Relaxed point defects in ZnGaPS (R3m)

Each is one defect in a periodic cell, named by the atoms that it adds and removes. Nearby atoms may have rearranged, and its site needn't be the most stable one. Unless it was free, the lattice is the bulk crystal's, which may come from another functional.

One S vacancy (Ga12P12S11Zn12, charge +2), relaxed in r2SCAN:
47
Lattice="-7.6687 2.2138 -6.2785 -1.9172 -7.7482 -6.2785 -9.5859 1.1069 6.2785" pbc="T T T"
P -9.585 -5.531 -10.166
Ga -9.612 -3.306 -9.469
S -3.859 -6.623 -7.124
S -13.41 -3.303 -7.137
S -9.577 -3.326 -7.124
S -5.746 -3.314 -7.124
S -7.658 -0.019 -7.119
Zn -11.487 -4.419 -6.304
Zn -7.652 -4.42 -6.316
Zn -3.856 -4.418 -6.259
Zn -13.396 -1.096 -6.269
Zn -9.601 -1.135 -6.287
Zn -5.745 -1.125 -6.257
Zn -14.916 -4.67 -6.11
Zn -8.108 1.968 -6.102
P -15.343 -4.421 -3.891
P -11.539 -4.406 -3.938
P -7.644 -4.411 -3.949
P -3.843 -4.424 -3.938
P -17.253 -1.115 -3.895
P -13.415 -1.104 -3.947
P -9.585 -1.094 -3.947
P -5.751 -1.114 -3.936
P -11.487 2.208 -3.94
Ga -9.587 -5.539 -3.639
Ga -13.424 -5.568 -3.18
Ga -5.741 -5.555 -3.215
Ga -15.309 -2.195 -3.184
Ga -11.486 -2.185 -3.213
Ga -7.682 -2.189 -3.216
Ga -3.846 -2.222 -3.18
Ga -13.385 1.107 -3.213
Ga -9.589 1.101 -3.15
Ga -5.754 1.08 -3.192
S -11.524 -2.218 -0.863
S -7.644 -2.215 -0.86
S -13.428 1.092 -0.865
S -3.823 -2.213 -0.844
S -9.595 1.1 -0.817
S -5.745 1.113 -0.846
Zn -11.519 -0.012 -0.003
Zn -7.649 0.007 -0.03
Zn -3.871 -0.011 0
Zn -9.585 -2.826 0.167
P -11.518 -0.014 2.337
P -7.668 -0.045 2.336
Ga -9.612 -1.097 3.103

One S vacancy (Ga12P12S11Zn12, charge -2), relaxed in r2SCAN:
47
Lattice="-7.6687 2.2138 -6.2785 -1.9172 -7.7482 -6.2785 -9.5859 1.1069 6.2785" pbc="T T T"
P -9.588 -5.501 -10.237
Ga -9.556 -3.318 -9.404
S -3.943 -6.585 -7.19
S -5.81 -3.316 -7.158
S -13.338 -3.369 -7.092
S -9.565 -3.273 -7.055
S -7.633 0.225 -7.094
Zn -15.598 -4.297 -6.735
Zn -9.505 -0.999 -6.272
Zn -7.687 -4.474 -6.235
Zn -11.419 -4.469 -6.111
P -15.38 -4.395 -4.189
P -3.796 -4.424 -3.953
P -13.398 -1.17 -3.97
P -5.763 -1.113 -3.957
P -7.656 -4.475 -3.888
P -17.278 -1.073 -3.923
P -9.567 -1.117 -3.925
P -11.498 2.203 -3.937
P -11.305 -4.558 -3.741
Ga -13.426 -5.469 -3.284
Ga -15.367 -2.232 -3.264
Ga -5.737 1.132 -3.265
Ga -5.696 -5.524 -3.175
Ga -11.482 -2.285 -3.185
Ga -7.655 -2.257 -3.153
Ga -3.828 -2.201 -3.21
Ga -13.423 1.041 -3.218
Ga -9.562 1.107 -3.201
Ga -9.247 -5.761 -2.57
S -13.422 1.067 -0.87
S -5.784 1.074 -0.883
S -7.789 -2.358 -0.818
S -11.562 -2.16 -0.842
S -3.838 -2.219 -0.846
S -9.571 1.113 -0.833
Zn -11.27 -5.958 -0.019
Zn -10.032 -3.819 0.03
Zn -5.8 -3.359 -0.033
Zn -13.469 -3.29 -0.033
Zn -7.71 -0.117 -0.008
Zn -15.395 0.034 -0.041
Zn -11.508 0.014 0.002
Zn -3.853 0.008 -0.008
P -11.495 0.016 2.34
P -7.636 0.004 2.337
Ga -9.55 -1.076 3.118

One S vacancy (Ga12P12S11Zn12, charge -1, atomic moments summing to 0.5 μB), loosely relaxed in r2SCAN:
47
Lattice="-7.6687 2.2138 -6.2785 -1.9172 -7.7482 -6.2785 -9.5859 1.1069 6.2785" pbc="T T T"
P -9.554 -5.492 -10.284
Ga -9.575 -3.318 -9.429
S -3.861 -6.607 -7.178
S -13.399 -3.36 -7.086
S -9.576 -3.281 -7.08
S -5.821 -3.335 -7.128
S -7.634 0.185 -7.11
Zn -15.575 -4.318 -6.569
Zn -3.877 -4.41 -6.307
Zn -5.801 -1.087 -6.312
Zn -9.525 -1.018 -6.277
Zn -11.441 -4.462 -6.165
Zn -7.722 -4.48 -6.208
P -15.369 -4.41 -4.108
P -3.819 -4.428 -3.953
P -13.411 -1.151 -3.954
P -5.766 -1.118 -3.951
P -17.272 -1.108 -3.943
P -9.566 -1.111 -3.932
P -11.493 2.211 -3.938
P -11.347 -4.521 -3.796
P -7.691 -4.474 -3.846
Ga -13.413 -5.493 -3.27
Ga -5.719 -5.527 -3.167
Ga -11.488 -2.26 -3.196
Ga -15.358 -2.237 -3.223
Ga -3.831 -2.207 -3.211
Ga -13.418 1.064 -3.21
Ga -9.549 1.12 -3.238
Ga -5.741 1.116 -3.24
Ga -7.662 -2.243 -3.144
Ga -9.42 -5.67 -2.649
S -13.433 1.095 -0.866
S -9.565 1.119 -0.859
S -5.763 1.079 -0.869
S -7.783 -2.325 -0.797
S -11.539 -2.199 -0.85
S -3.841 -2.217 -0.849
Zn -11.22 -6.143 -0.097
Zn -9.855 -3.703 -0.021
Zn -5.794 -3.344 -0.019
Zn -7.697 -0.061 0.011
Zn -11.505 0.009 -0.017
Zn -3.826 0.001 -0.006
P -11.498 0.006 2.323
P -7.647 0.019 2.367
Ga -9.561 -1.092 3.092

One S vacancy (Ga12P12S11Zn12, charge -3, atomic moments summing to 0.5 μB), loosely relaxed in r2SCAN:
47
Lattice="-7.6687 2.2138 -6.2785 -1.9172 -7.7482 -6.2785 -9.5859 1.1069 6.2785" pbc="T T T"
P -9.606 -5.53 -10.196
Ga -9.538 -3.312 -9.454
S -3.889 -6.628 -7.154
S -5.798 -3.321 -7.181
S -13.381 -3.357 -7.104
S -9.574 -3.281 -7.094
S -7.646 0.129 -7.109
Zn -15.757 -4.341 -6.649
Zn -9.514 -1.035 -6.263
Zn -11.486 -4.442 -6.156
Zn -7.686 -4.446 -6.244
P -15.368 -4.415 -4.132
P -3.797 -4.424 -3.965
P -17.263 -1.095 -4.037
P -13.406 -1.128 -3.979
P -5.746 -1.099 -3.962
P -7.638 -4.44 -3.909
P -9.57 -1.117 -3.915
P -11.502 2.21 -3.923
P -11.351 -4.53 -3.802
Ga -13.422 -5.475 -3.26
Ga -15.362 -2.225 -3.287
Ga -5.707 -5.511 -3.174
Ga -11.506 -2.277 -3.203
Ga -7.634 -2.235 -3.152
Ga -3.818 -2.204 -3.213
Ga -13.456 1.088 -3.21
Ga -9.582 1.101 -3.163
Ga -5.736 1.136 -3.236
Ga -9.284 -5.533 -2.424
S -11.556 -2.19 -0.858
S -13.41 1.05 -0.863
S -5.759 1.09 -0.862
S -7.733 -2.282 -0.82
S -3.829 -2.217 -0.845
S -9.582 1.097 -0.803
Zn -10.001 -3.943 -0.179
Zn -11.165 -6.125 0.025
Zn -5.795 -3.353 -0.042
Zn -13.46 -3.317 -0.049
Zn -15.373 0.018 -0.048
Zn -11.521 -0.022 0
Zn -3.83 0.01 0.005
Zn -7.68 -0.072 0.058
P -11.488 0.007 2.338
P -7.654 0.113 2.409
Ga -9.532 -1.104 3.082

One P vacancy (Ga12P11S12Zn12, charge +3), relaxed in r2SCAN:
47
Lattice="-7.6687 2.2138 -6.2785 -1.9172 -7.7482 -6.2785 -9.5859 1.1069 6.2785" pbc="T T T"
Ga -9.575 -2.812 -9.277
S -3.874 -6.616 -7.125
S -13.437 -3.319 -7.098
S -9.576 -3.334 -7.092
S -5.726 -3.301 -7.091
S -7.672 -0.042 -7.127
Zn -15.345 -4.456 -6.307
Zn -11.548 -4.411 -6.277
Zn -7.612 -4.396 -6.271
Zn -13.434 -1.118 -6.269
Zn -9.633 -1.072 -6.281
P -15.318 -4.372 -3.964
P -11.489 -4.431 -3.95
P -3.872 -4.437 -3.956
P -9.566 -1.155 -3.953
P -17.198 -1.124 -3.964
P -5.778 -1.132 -3.957
P -11.538 2.257 -3.952
P -7.654 -4.421 -3.942
P -13.415 -1.103 -3.942
Ga -13.404 -5.53 -3.226
Ga -9.565 -5.522 -3.221
Ga -11.528 -2.234 -3.191
Ga -3.826 -2.209 -3.198
Ga -13.453 1.095 -3.188
Ga -5.772 -5.518 -3.125
Ga -15.295 -2.19 -3.121
Ga -7.664 -2.239 -3.13
Ga -10.02 0.859 -3.018
Ga -5.306 0.865 -3.003
S -3.857 -2.221 -0.856
S -9.574 -5.526 -0.847
S -11.494 -2.201 -0.848
S -7.675 -2.236 -0.824
S -13.405 1.113 -0.846
S -9.566 1.115 -0.829
S -5.764 1.123 -0.819
Zn -13.383 -3.291 -0.016
Zn -9.62 -3.308 -0.03
Zn -7.673 -0.058 0
Zn -15.296 0.025 -0.017
Zn -11.523 -0.009 0.015
Zn -3.834 -0.047 -0.002
P -11.502 -0.004 2.341
P -7.664 0.016 2.326
Ga -9.569 -1.1 3.051
Zn -9.603 1.099 5.651

One P vacancy (Ga12P11S12Zn12, charge -3), loosely relaxed in r2SCAN:
47
Lattice="-7.6687 2.2138 -6.2785 -1.9172 -7.7482 -6.2785 -9.5859 1.1069 6.2785" pbc="T T T"
Zn -9.356 -5.396 -12.11
Ga -9.836 -3.885 -9.962
S -9.603 -3.315 -7.162
S -5.786 -3.344 -7.178
S -3.784 -6.647 -7.086
S -13.406 -3.309 -7.135
S -7.647 0.049 -7.084
Zn -7.755 -4.475 -6.323
Zn -15.315 -4.402 -6.26
Zn -3.885 -4.426 -6.294
Zn -5.778 -1.158 -6.297
Zn -11.449 -4.375 -6.239
Zn -9.541 -1.144 -6.248
P -7.707 -4.446 -3.97
P -3.859 -4.405 -3.966
P -5.743 -1.138 -3.968
P -15.501 -4.483 -3.934
P -11.549 -4.367 -3.9
P -17.388 -1.222 -3.932
P -13.422 -1.108 -3.938
P -9.526 -0.935 -3.892
P -11.326 2.182 -3.891
Ga -6.36 1.174 -3.68
Ga -5.765 -5.533 -3.255
Ga -15.403 -2.25 -3.262
Ga -7.675 -2.22 -3.255
Ga -9.629 -5.557 -3.224
Ga -3.846 -2.221 -3.186
Ga -11.436 -2.13 -3.186
Ga -13.313 1.122 -3.183
Ga -13.516 -5.493 -3.147
Ga -9.031 1.429 -3.037
S -9.519 -5.491 -0.896
S -7.649 -2.206 -0.856
S -5.756 1.091 -0.885
S -11.493 -2.181 -0.827
S -3.812 -2.197 -0.827
S -13.39 1.099 -0.824
S -9.568 1.116 -0.678
Zn -9.554 -3.304 0.021
Zn -5.728 -3.309 -0.008
Zn -7.593 0.019 0.041
Zn -3.848 0.062 0.033
Zn -11.494 0.007 0.082
P -7.636 -0.066 2.381
P -11.488 0.005 2.414
Ga -9.593 -1.212 3.135

One P vacancy (Ga12P11S12Zn12, charge +1), loosely relaxed in r2SCAN:
47
Lattice="-7.6687 2.2138 -6.2785 -1.9172 -7.7482 -6.2785 -9.5859 1.1069 6.2785" pbc="T T T"
Ga -9.653 -3.448 -9.415
S -3.881 -6.619 -7.121
S -9.6 -3.351 -7.093
S -13.445 -3.32 -7.114
S -5.745 -3.316 -7.104
S -7.682 -0.052 -7.12
Zn -15.34 -4.445 -6.29
Zn -7.668 -4.414 -6.257
Zn -9.634 -1.116 -6.251
Zn -11.541 -4.427 -6.243
P -15.424 -4.387 -3.945
P -11.533 -4.365 -3.915
P -7.695 -4.439 -3.931
P -3.84 -4.449 -3.941
P -17.295 -1.227 -3.933
P -13.409 -1.094 -3.945
P -5.776 -1.119 -3.941
P -9.522 -0.986 -3.922
P -11.395 2.222 -3.923
Ga -9.628 -5.556 -3.244
Ga -13.476 -5.514 -3.221
Ga -5.773 -5.528 -3.194
Ga -15.317 -2.19 -3.166
Ga -7.691 -2.231 -3.187
Ga -3.821 -2.214 -3.18
Ga -11.464 -2.129 -3.171
Ga -13.345 1.106 -3.172
Ga -9.268 1.324 -3.195
Ga -5.773 1.069 -3.106
S -9.591 -5.539 -0.853
S -11.484 -2.189 -0.828
S -7.689 -2.224 -0.831
S -3.847 -2.217 -0.843
S -13.391 1.1 -0.827
S -9.548 1.143 -0.832
S -5.786 1.115 -0.802
Zn -13.398 -3.285 0.009
Zn -9.599 -3.32 0.003
Zn -5.778 -3.328 -0.005
Zn -15.305 0.001 0.006
Zn -11.461 0.02 -0.001
Zn -7.707 -0.024 0.033
Zn -3.857 -0.031 0.029
P -11.49 0.005 2.344
P -7.645 -0.054 2.361
Ga -9.604 -1.184 3.058
Zn -9.616 1.087 5.733

One P vacancy (Ga12P11S12Zn12, charge -1), relaxed in r2SCAN:
47
Lattice="-7.6687 2.2138 -6.2785 -1.9172 -7.7482 -6.2785 -9.5859 1.1069 6.2785" pbc="T T T"
Ga -9.877 -3.655 -9.498
S -3.868 -6.603 -7.106
S -13.449 -3.329 -7.109
S -9.598 -3.294 -7.093
S -5.785 -3.33 -7.139
S -7.65 -0.046 -7.108
Zn -7.721 -4.453 -6.273
Zn -15.341 -4.455 -6.233
Zn -11.492 -4.384 -6.232
Zn -9.614 -1.113 -6.189
P -15.558 -4.483 -3.909
P -7.727 -4.461 -3.937
P -3.888 -4.38 -3.932
P -11.556 -4.344 -3.9
P -17.407 -1.269 -3.911
P -5.729 -1.17 -3.93
P -13.436 -1.11 -3.941
P -9.495 -0.892 -3.871
P -11.267 2.18 -3.87
Ga -9.654 -5.574 -3.257
Ga -13.538 -5.476 -3.223
Ga -5.784 -5.546 -3.226
Ga -15.396 -2.249 -3.222
Ga -7.687 -2.235 -3.229
Ga -3.803 -2.198 -3.198
Ga -11.43 -2.092 -3.197
Ga -6.184 1.022 -3.212
Ga -13.278 1.117 -3.196
Ga -8.829 1.533 -3.18
S -9.586 -5.53 -0.858
S -11.489 -2.171 -0.836
S -7.683 -2.23 -0.835
S -3.822 -2.204 -0.837
S -13.363 1.098 -0.833
S -5.738 1.083 -0.813
S -9.453 1.187 -0.836
Zn -9.604 -3.297 0.042
Zn -5.758 -3.328 -0.009
Zn -13.434 -3.25 0.024
Zn -15.274 -0.034 0.026
Zn -7.632 -0.01 0.047
Zn -11.399 0.051 -0.021
Zn -3.856 -0.019 0.094
P -11.457 0.031 2.339
P -7.626 -0.088 2.378
Ga -9.6 -1.234 3.053
Zn -9.61 1.094 5.71

One P vacancy (Ga12P11S12Zn12, charge +2, atomic moments summing to 0.4 μB), relaxed in r2SCAN:
47
Lattice="-7.6687 2.2138 -6.2785 -1.9172 -7.7482 -6.2785 -9.5859 1.1069 6.2785" pbc="T T T"
Ga -9.608 -2.996 -9.326
S -3.88 -6.619 -7.12
S -13.435 -3.321 -7.116
S -9.593 -3.346 -7.09
S -5.746 -3.312 -7.103
S -7.682 -0.049 -7.122
Zn -15.338 -4.446 -6.301
Zn -11.552 -4.438 -6.267
Zn -7.642 -4.408 -6.256
Zn -13.442 -1.119 -6.277
Zn -9.632 -1.103 -6.258
P -15.354 -4.385 -3.956
P -3.884 -4.427 -3.957
P -17.226 -1.147 -3.954
P -5.779 -1.145 -3.957
P -11.509 -4.402 -3.935
P -7.677 -4.434 -3.928
P -13.407 -1.101 -3.943
P -9.566 -1.092 -3.934
P -11.481 2.219 -3.938
Ga -13.426 -5.528 -3.219
Ga -9.597 -5.541 -3.224
Ga -5.78 -5.548 -3.167
Ga -11.5 -2.193 -3.173
Ga -7.691 -2.235 -3.164
Ga -3.826 -2.206 -3.177
Ga -13.404 1.096 -3.175
Ga -9.594 1.101 -3.153
Ga -15.298 -2.194 -3.147
Ga -5.484 0.932 -3.049
S -9.585 -5.535 -0.84
S -11.49 -2.198 -0.831
S -7.677 -2.226 -0.836
S -3.85 -2.223 -0.843
S -13.404 1.11 -0.833
S -9.575 1.116 -0.834
S -5.777 1.116 -0.81
Zn -13.395 -3.289 -0.014
Zn -9.603 -3.312 -0.021
Zn -15.306 0.013 -0.014
Zn -11.502 0.005 0.005
Zn -7.703 -0.037 0.008
Zn -3.85 -0.037 0.014
P -11.504 -0.003 2.344
P -7.649 -0.015 2.34
Ga -9.579 -1.117 3.058
Zn -9.613 1.091 5.73

One P vacancy (Ga12P11S12Zn12, charge -2, atomic moments summing to 0.5 μB), loosely relaxed in r2SCAN:
47
Lattice="-7.6687 2.2138 -6.2785 -1.9172 -7.7482 -6.2785 -9.5859 1.1069 6.2785" pbc="T T T"
Zn -9.572 -5.531 -12.341
Ga -9.864 -3.686 -9.607
S -5.793 -3.342 -7.155
S -3.818 -6.626 -7.11
S -13.436 -3.318 -7.131
S -9.609 -3.305 -7.12
S -7.649 0.004 -7.113
Zn -7.745 -4.475 -6.293
Zn -15.345 -4.426 -6.266
Zn -3.869 -4.408 -6.283
Zn -5.749 -1.143 -6.287
Zn -11.487 -4.41 -6.25
Zn -9.558 -1.122 -6.225
P -3.886 -4.373 -3.953
P -5.732 -1.174 -3.956
P -15.53 -4.488 -3.933
P -7.743 -4.468 -3.942
P -11.55 -4.345 -3.909
P -17.404 -1.249 -3.934
P -13.434 -1.111 -3.946
P -9.493 -0.89 -3.896
P -11.268 2.189 -3.9
Ga -6.204 1.053 -3.336
Ga -8.81 1.555 -3.295
Ga -9.67 -5.584 -3.198
Ga -13.515 -5.489 -3.185
Ga -5.782 -5.537 -3.248
Ga -15.409 -2.256 -3.236
Ga -7.687 -2.234 -3.246
Ga -3.809 -2.196 -3.19
Ga -11.426 -2.094 -3.198
Ga -13.278 1.119 -3.197
S -7.676 -2.225 -0.851
S -9.608 -5.548 -0.834
S -11.497 -2.175 -0.837
S -3.811 -2.2 -0.834
S -13.378 1.094 -0.836
S -5.75 1.076 -0.848
S -9.499 1.163 -0.839
Zn -9.592 -3.325 0.011
Zn -5.746 -3.317 -0.019
Zn -11.416 0.047 0.002
Zn -7.649 0.013 0.027
Zn -3.834 0.034 0.049
P -7.621 -0.08 2.368
P -11.462 0.022 2.355
Ga -9.592 -1.215 3.091

One P vacancy (Ga12P11S12Zn12, charge -4, atomic moments summing to 0.6 μB), loosely relaxed in r2SCAN:
47
Lattice="-7.6687 2.2138 -6.2785 -1.9172 -7.7482 -6.2785 -9.5859 1.1069 6.2785" pbc="T T T"
Zn -9.479 -5.473 -12.123
Ga -9.676 -4.021 -9.915
S -5.771 -3.33 -7.153
S -3.827 -6.654 -7.114
S -13.392 -3.315 -7.128
S -9.584 -3.318 -7.113
S -7.673 0.02 -7.117
Zn -7.738 -4.47 -6.29
Zn -15.317 -4.398 -6.257
Zn -5.803 -1.138 -6.25
Zn -3.889 -4.454 -6.248
Zn -11.432 -4.406 -6.244
Zn -9.558 -1.158 -6.237
P -15.449 -4.455 -3.937
P -3.753 -4.477 -3.925
P -11.525 -4.404 -3.901
P -7.654 -4.421 -3.941
P -17.344 -1.185 -3.936
P -13.409 -1.101 -3.938
P -9.558 -0.983 -3.892
P -5.756 -1.015 -3.927
P -11.385 2.173 -3.888
Ga -6.397 1.377 -3.633
Ga -5.708 -5.539 -3.258
Ga -15.374 -2.228 -3.259
Ga -7.651 -2.178 -3.256
Ga -13.5 -5.505 -3.175
Ga -9.581 -5.529 -3.201
Ga -3.898 -2.25 -3.232
Ga -11.446 -2.169 -3.192
Ga -13.356 1.133 -3.192
Ga -9.082 1.399 -3.199
S -9.539 -5.505 -0.881
S -11.504 -2.204 -0.829
S -7.65 -2.194 -0.849
S -3.814 -2.202 -0.836
S -13.412 1.101 -0.829
S -5.754 1.101 -0.836
S -9.579 1.115 -0.743
Zn -9.551 -3.311 0.024
Zn -5.725 -3.307 -0.011
Zn -11.485 0.012 0.046
Zn -7.624 0.045 0.032
Zn -3.873 0.047 0.048
P -11.517 -0.007 2.382
P -7.66 -0.026 2.375
Ga -9.6 -1.185 3.101

One Zn vacancy (Ga12P12S12Zn11, charge -2), loosely relaxed in r2SCAN:
47
Lattice="-7.6687 2.2138 -6.2785 -1.9172 -7.7482 -6.2785 -9.5859 1.1069 6.2785" pbc="T T T"
P -9.59 -5.534 -10.334
Ga -9.573 -3.391 -9.49
S -3.81 -6.661 -7.116
S -13.399 -3.324 -7.115
S -9.588 -3.322 -7.113
S -5.747 -3.319 -7.111
S -7.681 0.029 -7.119
Zn -3.839 -4.505 -6.303
Zn -15.386 -4.384 -6.297
Zn -11.489 -4.44 -6.252
Zn -7.673 -4.431 -6.284
Zn -13.412 -1.105 -6.279
Zn -9.525 -1.083 -6.297
Zn -5.83 -1.075 -6.304
P -15.34 -4.428 -3.944
P -11.506 -4.434 -3.916
P -7.663 -4.428 -3.942
P -3.823 -4.432 -3.945
P -17.252 -1.11 -3.944
P -13.422 -1.104 -3.934
P -9.584 -1.108 -3.934
P -5.748 -1.093 -3.946
P -11.492 2.209 -3.939
Ga -5.737 -5.534 -3.199
Ga -15.344 -2.22 -3.187
Ga -11.498 -2.216 -3.184
Ga -7.655 -2.208 -3.197
Ga -3.836 -2.215 -3.199
Ga -13.415 1.118 -3.184
Ga -9.52 1.137 -3.209
Ga -5.809 1.153 -3.211
Ga -13.442 -5.527 -3.118
Ga -9.572 -5.524 -3.121
S -9.584 -5.536 -0.843
S -11.491 -2.214 -0.834
S -7.658 -2.198 -0.836
S -3.83 -2.217 -0.842
S -13.418 1.111 -0.833
S -9.593 1.101 -0.831
S -5.749 1.102 -0.833
Zn -9.569 -3.388 -0.017
Zn -11.517 -0.007 0.022
Zn -7.668 0.012 0.023
Zn -3.777 0.038 -0.025
P -11.497 0.002 2.359
P -7.673 0.005 2.36
Ga -9.587 -1.129 3.157

One Ga vacancy (Ga11P12S12Zn12, charge -3), loosely relaxed in r2SCAN:
47
Lattice="-7.6687 2.2138 -6.2785 -1.9172 -7.7482 -6.2785 -9.5859 1.1069 6.2785" pbc="T T T"
P -9.6 -5.546 -10.205
Ga -9.576 -3.323 -9.455
S -3.826 -6.657 -7.129
S -13.422 -3.329 -7.126
S -9.583 -3.334 -7.114
S -5.738 -3.314 -7.128
S -7.668 0.012 -7.124
Zn -19.082 -4.377 -6.277
Zn -15.417 -4.375 -6.275
Zn -9.572 -1.116 -6.279
Zn -11.544 -4.44 -6.153
Zn -7.641 -4.415 -6.157
P -11.279 -4.611 -3.863
P -7.82 -4.523 -3.864
P -15.318 -4.44 -3.923
P -3.826 -4.435 -3.95
P -17.251 -1.091 -3.92
P -13.403 -1.102 -3.944
P -9.59 -1.136 -3.939
P -5.753 -1.1 -3.945
P -11.528 2.218 -3.935
Ga -13.319 -5.49 -3.262
Ga -11.51 -2.373 -3.277
Ga -7.651 -2.315 -3.25
Ga -13.557 1.172 -3.275
Ga -5.822 -5.476 -3.246
Ga -15.321 -2.211 -3.219
Ga -3.823 -2.21 -3.218
Ga -9.62 1.084 -3.194
Ga -5.744 1.112 -3.176
S -9.58 -5.537 -0.865
S -11.482 -2.237 -0.86
S -7.681 -2.209 -0.854
S -3.833 -2.217 -0.854
S -13.416 1.124 -0.861
S -9.598 1.097 -0.853
S -5.755 1.109 -0.836
Zn -9.58 -3.426 0.006
Zn -13.397 -3.333 -0.02
Zn -5.793 -3.339 -0.005
Zn -15.322 0.022 -0.015
Zn -11.518 -0.021 -0.025
Zn -3.835 0.011 0.007
Zn -7.695 -0.035 0.125
P -11.496 -0.005 2.326
P -7.71 0.279 2.415
Ga -9.489 -1.048 3.023

One Ga vacancy (Ga11P12S12Zn12, charge -2, atomic moments summing to 0.5 μB), relaxed in r2SCAN:
47
Lattice="-7.6687 2.2138 -6.2785 -1.9172 -7.7482 -6.2785 -9.5859 1.1069 6.2785" pbc="T T T"
P -9.595 -5.543 -10.195
Ga -9.58 -3.314 -9.466
S -3.801 -6.655 -7.117
S -13.431 -3.333 -7.121
S -9.608 -3.319 -7.126
S -5.756 -3.329 -7.127
S -7.655 0.026 -7.115
Zn -19.06 -4.365 -6.27
Zn -15.434 -4.391 -6.271
Zn -7.697 -4.444 -6.289
Zn -13.46 -1.129 -6.266
Zn -9.565 -1.103 -6.283
Zn -11.543 -4.431 -6.168
P -7.732 -4.47 -3.963
P -15.29 -4.463 -3.927
P -11.273 -4.543 -3.881
P -3.861 -4.443 -3.938
P -17.257 -1.057 -3.926
P -13.419 -1.111 -3.923
P -9.613 -1.115 -3.942
P -5.769 -1.13 -3.933
P -11.521 2.188 -3.944
Ga -11.529 -2.337 -3.267
Ga -13.534 1.138 -3.26
Ga -5.817 -5.559 -3.19
Ga -13.287 -5.498 -3.233
Ga -7.717 -2.265 -3.191
Ga -15.351 -2.229 -3.228
Ga -3.82 -2.214 -3.207
Ga -9.604 1.094 -3.172
Ga -5.739 1.103 -3.189
S -9.564 -5.518 -0.868
S -11.507 -2.225 -0.865
S -3.843 -2.226 -0.85
S -13.428 1.108 -0.86
S -7.683 -2.217 -0.844
S -9.588 1.1 -0.832
S -5.756 1.082 -0.847
Zn -9.607 -3.414 0.007
Zn -13.406 -3.334 -0.016
Zn -15.331 0.006 -0.01
Zn -11.521 -0.016 -0.021
Zn -3.817 0.004 -0.007
Zn -7.68 -0.034 0.113
P -11.478 0.004 2.331
P -7.646 0.251 2.402
Ga -9.477 -1.022 3.049

One interstitial S atom (Ga12P12S13Zn12, charge -2), loosely relaxed in r2SCAN:
49
Lattice="-7.6687 2.2138 -6.2785 -1.9172 -7.7482 -6.2785 -9.5859 1.1069 6.2785" pbc="T T T"
P -9.539 -5.508 -10.283
Ga -9.585 -3.315 -9.449
S -3.82 -6.707 -7.174
S -9.64 -3.367 -7.099
S -13.484 -3.35 -7.104
S -5.768 -3.363 -7.033
Zn -15.384 -4.489 -6.293
Zn -11.548 -4.46 -6.303
Zn -3.867 -4.54 -6.288
Zn -7.715 -4.41 -6.24
Zn -10.107 -1.188 -6.211
Zn -13.857 -1.23 -6.097
P -11.493 -4.419 -3.969
P -9.586 -1.108 -3.962
P -11.497 2.248 -3.959
P -15.332 -4.428 -3.943
P -7.669 -4.419 -3.917
P -3.819 -4.435 -3.946
P -17.262 -1.084 -3.899
P -5.61 -1.161 -3.823
P -13.516 -1.149 -3.818
Ga -13.399 -5.595 -3.29
Ga -9.546 1.144 -3.321
Ga -9.583 -5.539 -3.206
Ga -5.736 -5.512 -3.174
Ga -11.518 -2.218 -3.202
Ga -7.628 -2.198 -3.203
Ga -3.578 -2.205 -3.174
Ga -13.441 1.127 -3.249
Ga -5.734 1.089 -3.222
Ga -15.404 -2.241 -3.085
S -1.888 -2.147 -1.686
S -9.442 1.155 -0.995
S -9.533 -5.443 -0.866
S -11.564 -2.246 -0.871
S -7.862 -2.167 -0.857
S -13.234 1.108 -0.935
S -5.716 1.165 -0.87
S -16.493 1.267 -0.814
S -4.448 -2.263 -0.513
Zn -11.321 0.048 -0.303
Zn -17.163 3.293 -0.057
Zn -9.687 -3.301 0.047
Zn -3.869 -0.081 -0.017
Zn -7.597 0.031 -0.031
Zn -15.012 -0.068 0.148
P -11.402 0.09 1.937
P -7.682 0.013 2.284
Ga -9.652 -1.064 3.162

One interstitial S atom (Ga12P12S13Zn12, charge -1, atomic moments summing to 0.7 μB), loosely relaxed in r2SCAN:
49
Lattice="-7.6687 2.2138 -6.2785 -1.9172 -7.7482 -6.2785 -9.5859 1.1069 6.2785" pbc="T T T"
P -9.571 -5.535 -10.269
Ga -9.594 -3.337 -9.458
S -3.832 -6.655 -7.147
S -13.47 -3.353 -7.118
S -9.654 -3.442 -7.108
S -5.782 -3.355 -7.086
Zn -15.377 -4.457 -6.299
Zn -11.574 -4.495 -6.285
Zn -7.701 -4.442 -6.262
Zn -3.881 -4.48 -6.249
Zn -10.024 -1.32 -6.157
P -15.351 -4.42 -3.957
P -11.509 -4.424 -3.953
P -11.506 2.228 -3.966
P -7.665 -4.429 -3.937
P -3.825 -4.416 -3.903
P -5.647 -1.172 -3.85
P -17.273 -1.099 -3.928
P -13.485 -1.122 -3.89
P -9.609 -1.137 -3.915
Ga -9.578 1.115 -3.286
Ga -13.423 -5.544 -3.242
Ga -9.584 -5.531 -3.213
Ga -5.744 -5.528 -3.185
Ga -11.541 -2.225 -3.176
Ga -7.642 -2.216 -3.207
Ga -13.451 1.13 -3.248
Ga -5.748 1.078 -3.242
Ga -15.384 -2.222 -3.149
Ga -3.629 -2.223 -3.027
S -1.602 -2.193 -1.471
S -9.528 -5.418 -0.874
S -7.811 -2.169 -0.862
S -13.309 1.119 -0.918
S -9.53 1.111 -0.949
S -5.714 1.138 -0.893
S -16.445 1.393 -0.931
S -11.578 -2.232 -0.844
S -4.286 -2.266 -0.664
Zn -11.429 0.038 -0.185
Zn -7.613 0.046 -0.08
Zn -11.429 -6.576 -0.036
Zn -9.666 -3.275 0.019
Zn -3.848 -0.047 -0.021
Zn -6.089 -3.418 0.086
Zn -15.112 -0.102 0.125
P -11.489 0.086 2.087
P -7.664 0.034 2.23
Ga -9.616 -1.06 2.998
